Relaxed surfaces of Sr3Ga3TaSi2O14 (P321)

Miller indices refer to the conventional cell with roughly a = 8.3 Å, c = 5.1 Å. A slab's termination, or an adsorbate's site, needn't be the most stable one. Unless it was free, the lattice is the bulk crystal's, which may come from another functional.

A (10-10) slab (6 Ga, 28 O, 4 Si, 6 Sr and 2 Ta atoms), relaxed in r2SCAN with the first 20 atoms held:
46
Lattice="5.079 0 0 0 8.3053 0 0 0 30.1556" pbc="T T F"
O 3.906 2.705 12.164
O 3.906 5.468 12.394
O 1.68 7.398 12.682
O 1.173 4.286 13.077
Ga 2.539 3.097 13.31
O 1.68 1.49 13.692
Si 2.358 0 13.879
O 3.954 0 13.879
Sr 0 5.931 14.562
O 3.399 3.57 14.893
O 1.68 7.723 15.263
Sr 0 1.778 15.594
O 1.125 4.153 16.277
Si 2.721 4.153 16.277
O 3.399 5.643 16.464
Ga 2.539 7.249 16.845
O 3.906 0.133 17.079
O 3.399 3.245 17.473
O 1.173 1.315 17.761
O 1.173 6.857 17.992
O 3.103 7.399 7.805
Sr 0.091 6.422 8.478
Si 2.757 8.225 9.123
O 3.464 1.402 9.287
O 1.209 8.24 9.515
O 3.964 4.262 9.879
Ga 2.934 2.797 10.247
O 3.591 7.394 10.348
O 1.234 5.536 10.567
O 1.236 2.77 10.854
Ta 0.102 4.291 11.431
Sr 0.073 0.617 11.517
Ga 2.612 6.357 11.467
Sr 5.006 4.77 18.639
Ta 4.977 0.138 18.725
Ga 2.467 2.204 18.688
O 3.843 6.923 19.302
O 3.845 1.384 19.589
O 1.488 3.242 19.807
Ga 2.145 6.95 19.908
O 1.115 0.109 20.277
O 3.87 4.088 20.641
O 1.615 5.554 20.868
Si 2.322 4.073 21.033
Sr 4.987 2.269 21.678
O 1.976 3.246 22.351

A (11-21) slab (12 Ga, 56 O, 8 Si, 12 Sr and 4 Ta atoms), relaxed in r2SCAN with the first 36 atoms held:
92
Lattice="9.7352 0 0 -0.8929 9.6941 0 0 0 28.1874" pbc="T T F"
Si 4.069 0.904 11.925
Sr 7.325 1.928 12.041
O 0.481 2.309 11.969
Sr 1.248 7.471 12.041
O 5.798 5.344 12.067
Ga 7.525 5.537 12.628
O 8.572 7.031 12.572
Ga 4.823 8.001 12.628
O 1.17 4.841 12.706
O 5.197 0.086 12.805
Sr 3.782 4.147 12.956
O 3.152 1.674 13.057
O 0.062 9.386 13.142
O 3.407 7.015 13.328
Ga 1.333 1.461 13.391
Ta 7.949 8.715 13.418
O 6.215 7.827 13.796
O 8.332 0.829 14.058
O 5.886 2.896 14.13
O 7.57 5.019 14.416
O 1.031 2.485 14.872
Si 2.987 6.832 14.91
O 1.362 7.105 14.932
Si 6.719 3.809 15.14
O 3.131 5.214 15.184
Sr 4.791 0.682 15.256
Sr 0.24 4.833 15.256
O 8.448 8.249 15.282
O 2.38 0.242 15.787
Ga 8.366 1.212 15.843
Ga 0.44 8.442 15.843
O 3.82 7.746 15.921
O 7.847 2.991 16.02
Sr 6.432 7.052 16.171
O 5.802 4.579 16.272
O 3.604 2.597 16.357
O -0.374 6.595 7.915
O 1.281 8.911 8.11
O 5.593 1.359 8.517
O 4.102 6.105 8.658
Si 0.5 7.628 8.728
Si 7.11 0.979 8.789
O 6.476 9.122 8.803
O 2.993 3.173 8.87
Sr 8.345 4.711 8.915
Sr 3.514 8.494 8.874
O 8.238 1.978 9.198
Ga 4.689 2.84 9.403
O 5.967 4.13 9.422
Ga 2.435 4.98 9.444
Sr 1.371 1.169 9.522
O 1.659 6.755 9.605
O 7.058 6.518 9.92
O -0.398 8.426 9.936
O 0.781 4.135 10.082
Ga 7.533 8.242 10.137
Ta 5.219 5.827 10.16
O 3.207 0.012 10.919
O 3.581 4.968 10.875
O 4.778 7.674 10.853
O 4.903 2.09 11.148
Si 0.367 3.932 11.653
O 8.465 4.195 11.714
O 7.226 9.289 11.658
O 6.986 0.151 16.528
Ga 3.999 4.378 16.544
Ta 1.64 1.931 16.632
O -0.008 1.045 17.049
O 1.273 3.711 17.328
O 0.403 8.001 17.667
O 3.76 5.544 17.937
O 8.067 6.158 17.94
Si 6.587 0.04 18.122
O 4.959 0.348 18.112
Sr 2.884 7.825 18.323
Ga 4.012 1.907 18.397
O 2.301 1.329 18.466
O 5.793 8.115 18.478
Si -0.378 6.939 18.625
Sr 7.405 3.544 18.653
O 7.432 1.007 19.039
O 4.995 3.252 18.961
Ga 1.077 4.129 19.226
O 0.772 5.967 19.157
Ga 6.886 6.948 19.39
Sr 0.044 0.747 19.529
O -0.258 3.077 19.728
Ta 4.153 5.087 19.721
O 8.506 7.787 19.788
O 6.136 5.434 19.984
O 2.67 3.997 20.149
O 3.662 6.714 20.316

A (11-20) slab (9 Ga, 42 O, 6 Si, 9 Sr and 3 Ta atoms), relaxed in r2SCAN with the first 26 atoms held:
69
Lattice="5.079 0 0 0 14.3851 0 0 0 27.5246" pbc="T T F"
Ga 2.539 0 11.519
Sr 0 3.08 11.853
Sr 0 11.305 11.853
O 3.399 4.982 12.141
O 1.68 9.403 12.141
O 3.906 0.913 12.316
O 1.173 13.472 12.316
Sr 0 7.193 13.035
O 1.173 1.595 13.498
O 3.906 12.79 13.498
Ta 0 0 13.631
O 1.125 4.795 13.631
Si 2.721 4.795 13.631
Si 2.358 9.59 13.631
O 3.954 9.59 13.631
O 3.399 3.411 14.214
O 1.68 10.974 14.214
O 3.399 5.992 14.538
O 1.68 8.393 14.538
Ga 2.539 1.829 14.687
Ga 2.539 12.556 14.687
O 3.906 0.683 15.079
O 1.173 13.703 15.079
Ga 2.539 7.193 15.672
Sr 0 4.112 16.005
Sr 0 10.273 16.005
O 1.526 2.036 8.009
Sr 0.002 3.96 8.04
O 0.997 6.15 8.043
O 4.082 8.235 8.043
Sr 5.077 10.425 8.04
O 3.553 12.349 8.009
Sr 0 0 8.908
Ta 0 7.193 9.234
Si 2.258 2.302 9.422
O 3.869 2.256 9.434
O 3.892 5.556 9.38
O 1.187 8.829 9.38
O 1.21 12.129 9.434
Si 2.821 12.083 9.422
O 1.673 3.748 10.025
O 3.406 10.637 10.025
O 1.606 1.18 10.453
Ga 2.511 5.397 10.522
Ga 2.568 8.988 10.522
O 3.473 13.205 10.453
O 1.166 6.536 10.876
O 3.913 7.85 10.876
O 1.578 2.112 16.264
O 3.501 12.273 16.264
O 1.353 6.228 16.706
O 3.726 8.157 16.706
Sr 0 0 17.082
O 3.89 2.239 17.618
O 1.189 12.146 17.618
Si 2.32 2.354 17.717
Si 2.759 12.031 17.717
O 4.024 5.615 17.776
O 1.055 8.77 17.776
O 1.675 3.752 18.219
Ga 2.29 5.418 18.229
Ga 2.789 8.967 18.229
O 3.404 10.634 18.219
Ta 0 7.193 18.272
O 1.621 1.177 18.702
O 3.458 13.208 18.702
O 1.268 6.417 19.385
O 3.811 7.968 19.385
Ga 2.539 0 19.668

A (21-31) slab (15 Ga, 70 O, 10 Si, 15 Sr and 5 Ta atoms), relaxed in r2SCAN with the first 46 atoms held:
115
Lattice="9.7352 0 0 1.7568 13.0029 0 0 0 28.4863" pbc="T T F"
O 3.152 3.917 12.004
Sr 3.898 12.893 11.983
O 5.197 2.317 12.153
Ga 5.716 0.549 12.421
Ga 1.333 3.793 12.38
O 7.57 7.495 12.494
Si 2.987 9.374 12.525
O 1.362 9.643 12.479
O 8.448 10.838 12.534
O 0.955 2.018 12.577
O 11.222 12.598 12.607
O 5.886 5.366 12.742
Ta 8.842 1.436 13.01
Ga 10.175 11.164 13.03
O 8.332 3.346 13.183
O 3.131 7.873 13.19
O 3.82 10.509 13.278
O 6.057 12.77 13.343
Sr 9.975 7.522 13.354
Si 6.719 6.501 13.495
O 7.108 0.669 13.596
O 1.031 5.152 13.562
Sr 6.432 9.898 13.692
Sr 4.791 3.5 14.38
O 5.802 7.527 14.401
O 7.847 5.926 14.55
Ga 8.366 4.159 14.818
Ga 3.982 7.403 14.777
O 2.255 0.25 14.875
O 9.341 1.445 14.931
O 10.22 11.105 14.89
Si 5.637 12.984 14.921
O 2.38 3.205 15.004
O 3.604 5.628 14.974
O 8.536 8.976 15.138
Ga 1.333 1.77 15.427
Ta 1.757 5.046 15.407
O 1.247 6.956 15.579
O 5.78 11.483 15.586
O 4.713 1.115 15.675
O 6.95 3.376 15.74
Sr 2.889 11.132 15.751
Si 9.369 10.111 15.892
O 9.758 4.278 15.993
O 3.681 8.762 15.959
Sr 7.325 0.505 16.089
O 1.964 0.084 7.615
O 2.277 10.738 8.291
Sr 1.742 2.228 8.603
Si 3.338 11.888 8.577
O 0.846 4.755 8.708
O 4.665 11.16 9.319
Sr 10.885 9.155 9.533
O 2.629 12.892 9.883
Si 10.035 5.523 9.993
O 8.399 6.095 9.973
O 8.333 9.16 9.975
O 4.894 3.988 10.126
O 5.673 7.829 10.06
Ga 4.959 9.563 10.13
O 9.777 11.36 10.236
Ga 10.681 12.881 10.442
O 3.17 1.785 10.457
Ga 7.458 7.593 10.494
O 1.228 6.752 10.582
Ta 7.909 10.924 10.752
O 7.48 12.761 10.77
O 3.347 9.127 10.949
Si 4.098 2.938 11.048
Sr 7.254 3.943 10.968
Sr 3.812 6.179 10.952
O 8.242 1.441 11.106
O 9.845 4.323 11.128
O 6.213 10.259 11.334
Sr 7.412 7.104 16.719
O 8.437 11.157 16.782
O 10.49 9.569 16.951
Ga 6.641 10.986 17.127
O 4.928 3.901 17.204
Ga 4.006 5.452 17.159
Ga 1.151 7.785 17.209
O 1.423 1.639 17.295
Si 6.55 3.557 17.321
O 2.3 4.935 17.358
O 5.049 6.844 17.429
O 6.254 9.26 17.525
O 11.097 12.611 17.45
Sr 3.818 1.83 17.927
O 6.554 2.07 17.996
O 9.516 6.888 18
Ta 4.17 8.595 17.961
O 7.36 4.714 18.062
O 3.694 10.515 18.113
Si 0.405 0.746 18.257
O 2.59 7.717 18.32
O 6.024 12.34 18.263
Sr 9.823 4.286 18.538
O 9.178 1.846 18.962
Sr 10.035 10.855 19.16
O 1.364 0.086 19.412
Ga 4.24 11.701 19.372
Ga 6.693 9.092 19.462
Si 9.231 7.294 19.619
O 7.563 7.519 19.56
O 7.623 10.61 19.629
Ga 7.443 1.754 19.707
O 4.944 8.622 19.705
O 9.98 8.638 19.957
Ta 6.861 12.501 20.048
O 8.762 12.959 20.028
O 4.518 1.202 20.115
O 9.349 5.874 20.368
Sr 7.021 5.276 20.593
O 7.24 3.093 20.795
O 5.338 11.576 20.812

A (20-21) slab (24 Ga, 112 O, 16 Si, 24 Sr and 8 Ta atoms), relaxed in r2SCAN with the first 74 atoms held:
184
Lattice="13.121 0 0 -5.257 15.7567 0 0 0 27.1401" pbc="T T F"
Sr 1.681 2.435 11.681
Si 9.971 7.704 11.718
Sr -0.948 10.314 11.681
Si 7.342 15.583 11.718
O 2.235 6.694 11.942
O -0.393 14.572 11.942
O 7.04 0.822 11.981
O 8.857 4.341 12.036
O 4.411 8.701 11.981
O 6.228 12.22 12.036
Ga 5.23 0.632 12.127
Ta 7.864 2.624 12.103
Ga 11.167 2.613 12.078
Sr 6.361 7.128 12.103
Ga 2.601 8.51 12.127
Ta 5.235 10.502 12.103
Ga 8.538 10.491 12.078
Sr 3.733 15.007 12.103
O 9.605 1.678 12.224
O 6.039 3.401 12.169
O 6.976 9.556 12.224
O 3.411 11.28 12.169
O 12.549 1.38 12.263
O 9.921 9.258 12.263
Si 3.129 5.422 12.487
Sr -0.199 6.186 12.524
Si 0.5 13.3 12.487
Sr -2.828 14.064 12.524
O 11.72 4.05 13.058
O 10.126 6.8 13.087
O 9.091 11.929 13.058
O 7.498 14.678 13.087
O 2.03 4.441 13.225
O -0.599 12.319 13.225
O 4.365 5.834 13.409
O 1.736 13.712 13.409
Ga 9.162 5.283 13.57
Ga 6.533 13.161 13.57
O 2.174 0.725 13.731
O -0.454 8.604 13.731
O 4.878 1.013 13.915
O 2.249 8.891 13.915
O 7.856 2.761 14.083
O 7.479 5.917 14.054
O 5.227 10.639 14.083
O 4.851 13.795 14.054
Sr 5.613 3.747 14.616
Sr 2.984 11.626 14.616
Si 3.41 1.138 14.653
Si 0.782 9.016 14.653
O 8.796 0.128 14.877
O 10.972 2.134 14.917
O 6.167 8.006 14.877
O 8.343 10.012 14.917
Sr 12.922 0.562 15.038
Ga 1.978 3.924 15.013
Ta 11.796 3.936 15.038
O -0.333 5.653 14.971
Sr 10.293 8.44 15.038
Ga -0.651 11.803 15.013
Ta 9.167 11.814 15.038
O -2.961 13.531 14.971
Ga 9.162 1.944 15.062
O 9.971 4.713 15.104
Ga 6.533 9.822 15.062
O 7.343 12.591 15.104
O 3.36 2.692 15.198
O 0.416 2.99 15.159
O 0.732 10.57 15.198
O -2.213 10.868 15.159
Si 7.061 6.733 15.422
Si 4.432 14.612 15.422
Sr 3.733 7.498 15.459
Sr 1.104 15.376 15.459
O 4.64 14.341 7.964
O 7.423 6.296 8.086
O -3.052 11.121 8.051
O -0.626 3.042 8.23
O -2.422 8.213 8.2
Ga -1.8 9.87 8.176
O 7.499 15.235 8.247
O 4.618 5.668 8.348
O 1.904 13.646 8.312
Sr 11.05 0.953 8.6
O -0.145 10.225 8.694
Si 6.005 6.233 8.846
O 0.448 7.485 8.839
Sr 8.227 8.527 8.763
Si 3.267 14.313 8.774
O -2.336 15.405 8.858
Sr 2.319 5.176 8.973
O 11.29 5.359 9.012
O 5.515 0.22 9.1
O 2.592 2.619 9.13
O 3.032 8.146 9.06
Sr -0.263 13.595 9.111
Ga -4.129 14.99 9.106
Ga -1.306 7.062 9.165
O 8.386 0.135 9.33
Ta 1.397 9.145 9.285
O 2.475 10.703 9.317
O -4.304 13.123 9.347
Ta 3.822 1.297 9.354
O 5.335 2.644 9.367
O 5.92 7.839 9.426
Sr 6.218 13.226 9.374
Ga 6.959 1.259 9.498
Si -0.942 3.977 9.458
Si -3.44 11.797 9.538
Sr 8.884 4.889 9.625
Ga 4.535 8.957 9.619
O 7.88 2.715 10.127
O 5.222 10.543 10.093
O 8.708 10.658 10.215
O 3.67 13.447 10.213
O 11.024 3.161 10.334
O 6.349 5.443 10.289
O 0.289 4.498 10.416
O -2.081 12.051 10.369
Ga 5.266 4.001 10.601
Ga 2.655 11.995 10.596
O 8.749 7.268 10.789
O -1.679 7.632 10.94
O 6.051 15.207 10.867
O -4.316 15.503 10.957
O 3.554 4.563 11.143
O 1.18 9.135 11.142
O 0.914 12.439 11.139
O 3.766 1.251 11.235
O 0.145 13.173 15.902
O 3.595 0.186 15.992
O 2.732 5.287 15.992
O 0.972 8.087 16
O 5.932 5.798 16.203
O 3.295 13.678 16.177
O 8.306 7.13 16.341
O 5.685 15.074 16.286
Ga -0.103 6.649 16.524
Ga -2.738 14.505 16.554
O 6.273 2.121 16.729
O 3.547 9.598 16.729
O 8.988 2.468 16.814
O -1.796 7.211 16.883
O 6.251 9.856 16.911
O -4.461 14.997 16.878
O 9.046 11.803 17.017
O -1.279 4.054 17.052
Ga 0.162 3.084 17.527
Sr 9.647 5.217 17.547
Si 4.785 10.191 17.575
Ga -2.432 11.266 17.618
Si 7.568 2.452 17.683
O 4.7 11.771 17.746
O -1.966 13.323 17.744
Sr 6.77 13.307 17.694
O -0.325 1.404 17.75
O -2.86 9.454 17.79
Ta 0.052 13.165 17.781
Ta 2.581 5.168 17.853
O 0.808 5.832 17.865
Ga 6.005 5.142 17.984
O -0.66 11.266 18.022
Ga 3.436 13.138 18.026
O 0.262 14.953 18.018
O 1.849 3.41 18.062
O 7.457 4.097 18.114
Sr 1.197 9.677 18.053
Sr 4.233 1.451 18.151
Si 0.628 0.115 18.327
O 4.344 4.429 18.311
Si -2.028 8.084 18.33
Sr 7.992 8.57 18.319
O 1.756 12.37 18.269
O 3.187 6.971 18.409
Sr 10.214 0.622 18.557
O 2.118 0.518 18.705
O 7.865 1.519 18.921
O 6.223 6.748 18.927
O -0.59 8.399 18.894
O 4.46 14.213 18.929
O 9.912 7.236 19.031
Ga 4.716 7.672 18.955
O 4.866 9.437 19.068
O 7.438 15.065 19.197
